Relaxed structures: SnS on SnSe2

In the stack, the two sheets are strained by up to about 3% to share a cell.

The stack (S12Se16Sn20), relaxed in r2SCAN+rVV10:
48
Lattice="7.787 0 0 -3.8935 13.1367 0 0 0 23.4338" pbc="T T F"
Se 0.012 2.176 6.984
Se 3.905 2.176 6.984
Se 1.94 5.496 6.999
Se 5.834 5.496 6.999
Se -0.002 8.779 7.022
Se 3.891 8.779 7.022
Se -1.944 12.046 7.023
Se 1.95 12.046 7.023
Sn 1.943 3.27 8.543
Sn 5.836 3.27 8.543
Sn 0.002 0 8.594
Sn 3.896 0 8.594
Sn -0.001 6.574 8.574
Sn 3.893 6.574 8.574
Sn -1.949 9.859 8.6
Sn 1.945 9.859 8.6
Se -0.03 4.346 10.127
Se 3.863 4.346 10.127
Se 1.951 1.099 10.169
Se 5.845 1.099 10.169
Se -1.942 7.647 10.174
Se 1.951 7.647 10.174
Se 0.002 10.949 10.19
Se 3.895 10.949 10.19
Sn 0.316 8.714 13.449
Sn 4.209 8.714 13.449
Sn -3.595 13.085 13.435
Sn 0.298 13.085 13.435
Sn 0.325 4.369 13.545
Sn 4.219 4.369 13.545
S 2.266 2.575 13.864
S 6.16 2.575 13.864
S -1.63 6.94 13.886
S 2.263 6.94 13.886
S -1.647 11.314 13.866
S 2.246 11.314 13.866
S 0.313 0.392 15.997
S 4.206 0.392 15.997
S 0.309 9.146 16.005
S 4.202 9.146 16.005
S 0.311 4.754 16.104
S 4.204 4.754 16.104
Sn 2.261 2.147 16.421
Sn 6.154 2.147 16.421
Sn -1.639 6.531 16.447
Sn 2.255 6.531 16.447
Sn -1.639 10.904 16.415
Sn 2.255 10.904 16.415
